Relaxed structures from a DFT study of Fe on Si's site at the Frank partial of interstitial type in Si (Fd-3m)

They can include metastable forms and reference structures, such as a clean host or a free molecule. Learned potentials proposed many of the starting structures, and made any amorphous part.

The defect in the dipole's cell (FeSi623, charge -2, net moment 2 μB), relaxed in r2SCAN:
624
Lattice="20.0514 -20.3168 -0.0005 20.2121 20.3168 -0.0013 0 0 15.3992" pbc="T T T"
Si 25.351 -12.398 0.015
Si 25.371 -10.055 0.047
Si 18.643 -9.749 0.022
Si 14.106 -9.129 0.016
Si 20.896 -9.005 0.035
Si 14.138 -6.741 0.048
Si 29.93 4.332 0.03
Si 29.953 6.673 0.004
Si 25.579 6.771 0.032
Si 18.816 9.017 0.03
Si 25.607 9.164 0
Si 21.067 9.763 0.011
Si 14.33 10.044 0.049
Si 14.345 12.386 0.015
Si 27.657 -9.529 0.084
Si 27.659 -7.147 0.089
Si 20.934 -6.652 0.067
Si 29.919 -6.563 0.09
Si 23.218 -5.966 0.077
Si 16.373 -5.881 0.065
Si 29.963 -4.168 0.107
Si 23.282 -3.588 0.104
Si 16.397 -3.503 0.111
Si 25.582 -2.884 0.111
Si 11.812 -2.797 0.12
Si 18.675 -2.732 0.112
Si 21.06 2.744 0.107
Si 27.949 2.858 0.101
Si 23.338 3.518 0.093
Si 16.465 3.604 0.126
Si 23.349 5.898 0.053
Si 16.509 5.979 0.087
Si 9.777 6.554 0.122
Si 18.789 6.666 0.066
Si 12.044 7.136 0.106
Si 12.043 9.516 0.085
Si 25.689 -0.463 0.163
Si 18.737 -0.363 0.172
Si 28.015 0.328 0.225
Si 21.017 0.373 0.159
Si 14.177 2.897 0.157
Si 9.756 4.159 0.171
Si 14.187 0.481 0.272
Si 11.925 -0.289 0.425
Si 31.522 1.576 1.381
Si 8.291 -1.337 1.477
Si 6.002 -1.139 1.605
Si 33.637 -1.084 1.577
Si 35.761 -1.931 1.728
Si 5.937 1.122 1.662
Si 33.752 1.18 1.682
Si 3.825 1.951 1.75
Si 22.077 18.343 1.742
Si 19.735 -19.147 1.771
Si 6.407 -4.771 1.845
Si 8.523 -3.631 1.847
Si 37.803 1.986 1.764
Si 22.144 16 1.839
Si 19.927 19.156 1.764
Si 24.107 -16.066 1.876
Si 17.548 -15.987 1.86
Si 19.745 -15.2 1.869
Si 26.437 -13.257 1.94
Si 13.081 -13.148 1.892
Si 19.743 -12.867 1.908
Si 15.261 -12.192 1.906
Si 21.981 -12.144 1.922
Si 15.268 -9.837 1.936
Si 10.801 -9.538 1.911
Si 10.873 -7.171 1.899
Si 33.343 -4.746 1.9
Si 35.63 -4.24 1.868
Si 31.203 3.799 1.906
Si 6.354 4.735 1.899
Si 33.324 4.853 1.863
Si 28.807 7.27 1.936
Si 22.219 9.023 1.94
Si 28.889 9.628 1.919
Si 24.45 9.876 1.923
Si 17.719 12.149 1.915
Si 24.459 12.236 1.888
Si 19.956 12.875 1.896
Si 13.257 13.247 1.938
Si 26.643 13.218 1.873
Si 19.948 15.208 1.858
Si 28.741 -10.447 2.013
Si 22.009 -9.807 1.957
Si 24.287 -9.182 1.973
Si 17.499 -8.999 1.95
Si 31.003 -7.497 2.005
Si 24.319 -6.818 2
Si 17.526 -6.638 1.985
Si 26.601 -6.201 2.016
Si 12.983 -6.001 1.977
Si 19.791 -5.873 1.995
Si 26.658 -3.792 2.035
Si 12.984 -3.573 2.036
Si 19.837 -3.51 2.028
Si 22.131 -2.788 2.031
Si 15.242 -2.721 2.043
Si 24.5 2.736 2.02
Si 19.904 3.526 2.028
Si 26.745 3.606 2.012
Si 19.935 5.89 1.993
Si 26.73 6.04 1.967
Si 13.114 6.203 2.035
Si 22.198 6.659 1.975
Si 15.397 6.821 2.01
Si 8.692 7.491 2.031
Si 15.421 9.183 1.976
Si 17.698 9.813 1.953
Si 10.957 10.439 2.009
Si 28.938 -3.143 2.063
Si 22.202 -0.413 2.065
Si 24.498 0.339 2.078
Si 17.592 0.426 2.104
Si 17.615 2.8 2.051
Si 10.793 3.153 2.131
Si 13.075 3.798 2.073
Si 15.324 -0.33 2.167
Si 28.883 -0.688 2.287
Si 10.875 0.718 2.428
Si 30.898 0.164 3.172
Si 8.817 -0.065 3.34
Si 5.026 -1.934 3.556
Si 32.517 -1.546 3.551
Si 7.134 1.593 3.585
Si 34.681 1.967 3.634
Si 20.74 -18.346 3.708
Si 2.868 -1.165 3.66
Si 36.793 -1.14 3.657
Si 2.827 1.15 3.68
Si 36.817 1.175 3.69
Si 18.888 18.354 3.68
Si 20.817 -16.001 3.791
Si 23.037 -15.267 3.805
Si 16.456 -15.211 3.792
Si 23.07 -12.952 3.844
Si 16.417 -12.887 3.828
Si 18.633 -12.09 3.838
Si 11.95 -10.204 3.834
Si 7.596 -7.694 3.814
Si 9.723 -6.524 3.815
Si 5.202 -4.224 3.764
Si 9.748 -4.141 3.797
Si 32.249 -3.845 3.797
Si 7.438 3.877 3.821
Si 29.948 4.216 3.836
Si 34.498 4.26 3.784
Si 29.973 6.595 3.833
Si 32.104 7.752 3.819
Si 27.746 10.266 3.844
Si 21.072 12.105 3.825
Si 23.289 12.911 3.81
Si 16.622 12.958 3.834
Si 23.244 15.235 3.77
Si 16.65 15.275 3.795
Si 18.866 16.009 3.776
Si 25.351 -12.396 3.865
Si 25.372 -10.053 3.896
Si 18.642 -9.748 3.872
Si 27.658 -9.526 3.934
Si 14.105 -9.136 3.865
Si 20.894 -9.007 3.885
Si 27.66 -7.143 3.939
Si 14.138 -6.745 3.898
Si 20.927 -6.656 3.917
Si 29.924 -6.559 3.943
Si 23.208 -5.973 3.928
Si 16.373 -5.882 3.914
Si 27.909 2.827 3.946
Si 23.336 3.516 3.94
Si 23.346 5.897 3.904
Si 16.51 5.977 3.936
Si 18.79 6.665 3.916
Si 25.574 6.774 3.89
Si 18.817 9.017 3.88
Si 25.603 9.168 3.856
Si 12.043 9.518 3.931
Si 21.068 9.763 3.863
Si 14.33 10.048 3.898
Si 14.343 12.391 3.861
Si 29.942 -4.161 3.97
Si 23.263 -3.598 3.957
Si 16.398 -3.504 3.958
Si 25.552 -2.894 3.97
Si 11.813 -2.797 3.971
Si 18.678 -2.733 3.957
Si 18.748 -0.363 4.01
Si 21.034 0.372 3.988
Si 21.06 2.743 3.954
Si 14.177 2.897 4.006
Si 16.466 3.603 3.974
Si 9.755 4.159 4.021
Si 9.776 6.555 3.971
Si 12.043 7.137 3.954
Si 25.564 -0.472 4.064
Si 14.188 0.48 4.12
Si 27.825 0.305 4.164
Si 11.926 -0.289 4.273
Si 8.289 -1.337 5.33
Si 31.371 1.377 5.269
Si 6 -1.137 5.458
Si 33.707 -1.098 5.508
Si 5.931 1.123 5.52
Si 33.65 1.165 5.501
Si 19.724 -19.148 5.635
Si 35.815 -1.937 5.596
Si 3.816 1.949 5.613
Si 37.792 1.984 5.635
Si 22.057 18.345 5.59
Si 19.902 19.155 5.61
Si 24.104 -16.068 5.728
Si 17.542 -15.988 5.712
Si 19.739 -15.203 5.721
Si 13.057 -13.183 5.742
Si 10.876 -7.181 5.747
Si 6.406 -4.769 5.704
Si 33.327 -4.72 5.729
Si 35.624 -4.242 5.715
Si 8.522 -3.63 5.701
Si 31.178 3.663 5.721
Si 6.352 4.734 5.749
Si 33.287 4.807 5.715
Si 24.458 12.238 5.742
Si 19.953 12.879 5.745
Si 26.642 13.22 5.736
Si 19.946 15.213 5.705
Si 22.141 16.002 5.689
Si 26.435 -13.258 5.79
Si 19.739 -12.87 5.759
Si 15.243 -12.213 5.756
Si 21.977 -12.148 5.773
Si 15.258 -9.854 5.787
Si 22.003 -9.812 5.807
Si 10.803 -9.552 5.759
Si 24.281 -9.19 5.823
Si 17.49 -9.009 5.8
Si 17.518 -6.647 5.835
Si 12.983 -6.005 5.827
Si 19.782 -5.881 5.845
Si 19.935 5.888 5.843
Si 26.73 6.026 5.817
Si 22.197 6.658 5.827
Si 28.827 7.223 5.77
Si 22.218 9.022 5.792
Si 15.422 9.182 5.822
Si 28.9 9.593 5.761
Si 17.698 9.815 5.801
Si 24.448 9.877 5.778
Si 17.717 12.153 5.761
Si 13.253 13.264 5.776
Si 28.741 -10.449 5.862
Si 31.004 -7.503 5.854
Si 24.308 -6.827 5.851
Si 26.59 -6.213 5.867
Si 26.63 -3.807 5.89
Si 12.986 -3.576 5.885
Si 19.823 -3.518 5.879
Si 28.908 -3.164 5.929
Si 22.111 -2.795 5.885
Si 15.243 -2.722 5.892
Si 22.145 -0.419 5.931
Si 17.596 0.424 5.945
Si 24.482 2.732 5.875
Si 17.614 2.798 5.9
Si 19.903 3.524 5.877
Si 26.733 3.592 5.865
Si 13.077 3.798 5.922
Si 13.115 6.203 5.882
Si 15.398 6.82 5.858
Si 8.691 7.489 5.88
Si 10.958 10.435 5.857
Si 15.326 -0.331 6.012
Si 24.41 0.336 5.962
Si 10.795 3.153 5.981
Si 28.829 -0.723 6.176
Si 10.882 0.718 6.276
Si 8.826 -0.065 7.187
Si 30.84 0.092 7.152
Si 5.014 -1.927 7.404
Si 32.504 -1.575 7.435
Si 7.148 1.595 7.429
Si 2.853 -1.162 7.508
Si 36.798 -1.138 7.535
Si 2.804 1.152 7.542
Si 36.745 1.177 7.539
Si 34.584 1.947 7.477
Si 18.891 18.357 7.547
Si 20.709 -18.349 7.578
Si 20.808 -16.005 7.644
Si 16.44 -15.223 7.642
Si 5.194 -4.215 7.614
Si 9.753 -4.147 7.646
Si 34.478 4.245 7.636
Si 23.239 15.238 7.621
Si 16.648 15.273 7.641
Si 18.863 16.011 7.625
Si 23.03 -15.27 7.656
Si 23.064 -12.957 7.695
Si 16.404 -12.898 7.678
Si 25.347 -12.402 7.716
Si 18.622 -12.099 7.687
Si 11.947 -10.217 7.684
Si 25.366 -10.06 7.746
Si 18.634 -9.756 7.722
Si 14.1 -9.143 7.715
Si 20.886 -9.016 7.735
Si 14.136 -6.752 7.748
Si 9.726 -6.533 7.664
Si 32.244 -3.871 7.656
Si 7.441 3.879 7.669
Si 29.952 4.157 7.674
Si 29.984 6.548 7.677
Si 25.578 6.769 7.74
Si 32.097 7.737 7.67
Si 18.815 9.017 7.729
Si 25.607 9.161 7.705
Si 21.066 9.764 7.712
Si 14.33 10.049 7.74
Si 27.763 10.231 7.694
Si 21.068 12.107 7.674
Si 14.344 12.393 7.698
Si 27.819 12.598 7.663
Si 23.284 12.913 7.66
Si 16.622 12.957 7.683
Si 27.654 -9.535 7.783
Si 27.652 -7.156 7.789
Si 20.917 -6.665 7.767
Si 29.919 -6.579 7.791
Si 23.197 -5.985 7.779
Si 16.369 -5.887 7.765
Si 29.933 -4.188 7.819
Si 23.244 -3.61 7.809
Si 16.394 -3.508 7.81
Si 25.528 -2.911 7.825
Si 11.815 -2.799 7.821
Si 18.671 -2.736 7.81
Si 21.051 2.743 7.807
Si 27.895 2.802 7.8
Si 23.327 3.518 7.795
Si 16.467 3.602 7.824
Si 23.347 5.897 7.756
Si 16.51 5.976 7.785
Si 9.778 6.555 7.82
Si 18.789 6.665 7.765
Si 12.045 7.136 7.803
Si 12.044 9.516 7.78
Si 25.513 -0.49 7.916
Si 18.724 -0.366 7.867
Si 20.996 0.371 7.85
Si 14.178 2.897 7.856
Si 9.757 4.16 7.87
Si 27.767 0.272 8.025
Si 14.193 0.48 7.969
Si 11.931 -0.29 8.122
Si 8.293 -1.338 9.173
Si 31.281 1.318 9.236
Si 6.004 -1.136 9.302
Si 33.678 -1.082 9.389
Si 5.948 1.124 9.361
Si 33.575 1.175 9.389
Si 3.836 1.951 9.449
Si 22.058 18.349 9.445
Si 19.66 -19.145 9.497
Si 6.406 -4.768 9.544
Si 8.523 -3.631 9.545
Si 35.786 -1.941 9.462
Si 37.7 1.973 9.509
Si 22.135 16.005 9.539
Si 19.903 19.159 9.471
Si 24.107 -16.066 9.576
Si 17.519 -15.997 9.568
Si 19.723 -15.212 9.573
Si 26.436 -13.258 9.64
Si 13.049 -13.196 9.595
Si 19.727 -12.879 9.61
Si 15.234 -12.221 9.607
Si 21.966 -12.157 9.623
Si 15.254 -9.86 9.637
Si 10.802 -9.562 9.61
Si 10.878 -7.189 9.597
Si 33.341 -4.754 9.569
Si 35.626 -4.249 9.563
Si 31.167 3.628 9.588
Si 6.355 4.734 9.598
Si 33.274 4.79 9.572
Si 28.855 7.167 9.635
Si 22.217 9.022 9.64
Si 28.915 9.553 9.618
Si 24.448 9.875 9.624
Si 17.716 12.15 9.611
Si 24.457 12.236 9.587
Si 19.951 12.88 9.595
Si 13.257 13.238 9.623
Si 26.64 13.221 9.572
Si 19.94 15.214 9.556
Si 28.741 -10.452 9.713
Si 21.994 -9.823 9.657
Si 24.271 -9.204 9.674
Si 17.486 -9.014 9.651
Si 31.005 -7.514 9.704
Si 24.293 -6.845 9.701
Si 17.515 -6.651 9.686
Si 26.572 -6.242 9.718
Si 12.983 -6.007 9.677
Si 19.779 -5.885 9.697
Si 26.601 -3.847 9.74
Si 12.986 -3.578 9.735
Si 19.819 -3.522 9.732
Si 22.106 -2.798 9.739
Si 15.242 -2.722 9.743
Si 24.477 2.729 9.725
Si 19.901 3.525 9.731
Si 26.731 3.589 9.715
Si 19.933 5.889 9.693
Si 26.734 6.017 9.666
Si 13.115 6.203 9.733
Si 22.196 6.658 9.677
Si 15.398 6.82 9.706
Si 8.692 7.488 9.73
Si 15.421 9.183 9.669
Si 17.697 9.813 9.65
Si 10.959 10.428 9.707
Si 28.872 -3.229 9.771
Si 22.123 -0.422 9.781
Si 24.379 0.334 9.81
Si 17.591 0.425 9.806
Si 17.613 2.799 9.753
Si 10.795 3.153 9.83
Si 13.077 3.797 9.771
Si 15.324 -0.331 9.868
Si 28.758 -0.815 9.977
Si 10.882 0.717 10.124
Si 8.825 -0.068 11.035
Si 30.724 -0.086 11.033
Si 5.028 -1.931 11.249
Si 32.534 -1.665 11.325
Si 7.148 1.594 11.28
Si 20.741 -18.347 11.391
Si 2.87 -1.164 11.353
Si 36.782 -1.134 11.389
Si 2.829 1.15 11.369
Si 36.635 1.179 11.429
Si 34.43 1.934 11.415
Si 18.881 18.361 11.4
Si 20.814 -16.004 11.488
Si 23.034 -15.268 11.503
Si 16.42 -15.233 11.499
Si 23.066 -12.955 11.543
Si 16.394 -12.905 11.531
Si 18.614 -12.103 11.538
Si 11.949 -10.224 11.534
Si 9.724 -6.528 11.506
Si 5.198 -4.22 11.459
Si 9.751 -4.144 11.492
Si 32.266 -3.943 11.507
Si 7.441 3.878 11.52
Si 34.447 4.239 11.509
Si 32.098 7.725 11.529
Si 27.754 10.248 11.52
Si 21.07 12.105 11.522
Si 27.814 12.61 11.497
Si 23.285 12.912 11.507
Si 16.622 12.951 11.534
Si 23.24 15.236 11.467
Si 16.647 15.267 11.491
Si 18.859 16.013 11.477
Si 25.349 -12.402 11.566
Si 25.368 -10.06 11.597
Si 18.632 -9.76 11.573
Si 27.655 -9.537 11.635
Si 14.1 -9.145 11.565
Si 20.884 -9.017 11.586
Si 27.656 -7.158 11.64
Si 14.137 -6.753 11.598
Si 20.918 -6.666 11.618
Si 29.923 -6.589 11.64
Si 23.198 -5.984 11.63
Si 16.37 -5.886 11.615
Si 27.895 2.779 11.635
Si 23.333 3.517 11.648
Si 29.991 4.057 11.583
Si 23.347 5.897 11.605
Si 16.508 5.979 11.636
Si 30.009 6.484 11.562
Si 18.789 6.665 11.615
Si 25.578 6.768 11.585
Si 18.815 9.017 11.579
Si 25.606 9.162 11.55
Si 12.044 9.514 11.632
Si 21.066 9.763 11.561
Si 14.33 10.043 11.592
Si 14.344 12.384 11.553
Si 29.945 -4.202 11.666
Si 23.25 -3.61 11.661
Si 16.395 -3.507 11.661
Si 25.535 -2.909 11.674
Si 11.814 -2.797 11.669
Si 18.672 -2.735 11.663
Si 25.502 -0.491 11.741
Si 18.732 -0.365 11.725
Si 21.009 0.372 11.714
Si 21.056 2.743 11.66
Si 14.177 2.898 11.707
Si 16.465 3.604 11.675
Si 9.757 4.16 11.72
Si 9.778 6.554 11.671
Si 12.044 7.135 11.654
Si 27.744 0.272 11.833
Si 14.189 0.481 11.822
Si 11.927 -0.289 11.973
Si 8.294 -1.338 13.024
Si 6.005 -1.138 13.152
Fe 31.386 -0.489 13.225
Si 5.942 1.123 13.21
Si 19.723 -19.149 13.305
Si 35.83 -1.967 13.328
Si 33.707 -1.156 13.305
Si 33.422 1.112 13.342
Si 3.829 1.95 13.296
Si 37.787 1.981 13.292
Si 22.073 18.344 13.287
Si 19.923 19.155 13.31
Si 24.107 -16.067 13.424
Si 17.541 -15.992 13.408
Si 19.739 -15.202 13.417
Si 10.875 -7.179 13.441
Si 6.407 -4.771 13.392
Si 33.339 -4.773 13.446
Si 35.626 -4.27 13.42
Si 8.523 -3.632 13.394
Si 6.354 4.733 13.448
Si 28.829 7.226 13.447
Si 28.901 9.595 13.44
Si 24.458 12.237 13.436
Si 19.954 12.877 13.443
Si 26.642 13.218 13.418
Si 19.945 15.21 13.402
Si 22.141 16.001 13.387
Si 26.436 -13.259 13.489
Si 13.052 -13.176 13.461
Si 19.739 -12.869 13.456
Si 15.239 -12.212 13.463
Si 21.978 -12.144 13.471
Si 15.258 -9.852 13.488
Si 22.008 -9.807 13.506
Si 10.802 -9.548 13.45
Si 24.288 -9.182 13.523
Si 17.49 -9.008 13.501
Si 24.323 -6.815 13.548
Si 17.52 -6.645 13.536
Si 12.982 -6.003 13.524
Si 19.784 -5.88 13.547
Si 33.272 4.815 13.451
Si 19.934 5.89 13.543
Si 26.736 6.024 13.511
Si 22.197 6.659 13.525
Si 22.218 9.023 13.489
Si 15.421 9.184 13.523
Si 17.697 9.814 13.501
Si 24.449 9.876 13.471
Si 17.717 12.15 13.463
Si 13.259 13.225 13.482
Si 28.74 -10.453 13.564
Si 31.003 -7.512 13.56
Si 26.609 -6.196 13.564
Si 26.681 -3.781 13.58
Si 12.985 -3.575 13.584
Si 19.827 -3.516 13.582
Si 28.977 -3.116 13.593
Si 22.117 -2.793 13.59
Si 15.241 -2.721 13.593
Si 22.162 -0.417 13.643
Si 24.498 2.731 13.576
Si 17.613 2.8 13.602
Si 19.902 3.526 13.581
Si 26.755 3.591 13.561
Si 31.172 3.653 13.576
Si 13.076 3.798 13.622
Si 13.114 6.204 13.584
Si 15.397 6.822 13.558
Si 8.691 7.487 13.581
Si 10.957 10.429 13.56
Si 29.095 -0.609 13.653
Si 15.323 -0.33 13.719
Si 24.437 0.335 13.672
Si 17.59 0.426 13.658
Si 10.794 3.153 13.681
Si 10.879 0.718 13.975
Si 31.28 1.428 14.36
Si 8.822 -0.067 14.887
Si 5.027 -1.932 15.1
Si 32.285 -1.602 15.13
Si 7.143 1.593 15.131
Si 34.674 1.916 15.144
Si 20.735 -18.345 15.24
Si 2.868 -1.164 15.204
Si 36.836 -1.146 15.241
Si 2.824 1.15 15.22
Si 36.825 1.168 15.217
Si 18.921 18.343 15.242
Si 20.817 -16.001 15.336
Si 16.451 -15.222 15.341
Si 5.199 -4.221 15.309
Si 9.749 -4.144 15.343
Si 34.501 4.221 15.33
Si 27.813 12.61 15.349
Si 23.242 15.234 15.318
Si 18.87 16.001 15.327
Si 23.036 -15.267 15.352
Si 23.069 -12.953 15.392
Si 16.414 -12.894 15.377
Si 18.631 -12.093 15.386
Si 11.948 -10.186 15.385
Si 9.724 -6.529 15.358
Si 32.285 -3.901 15.366
Si 7.44 3.877 15.37
Si 32.101 7.779 15.381
Si 27.756 10.248 15.372
Si 21.071 12.106 15.372
Si 23.288 12.911 15.358
Si 16.624 12.951 15.387
Si 16.652 15.266 15.352
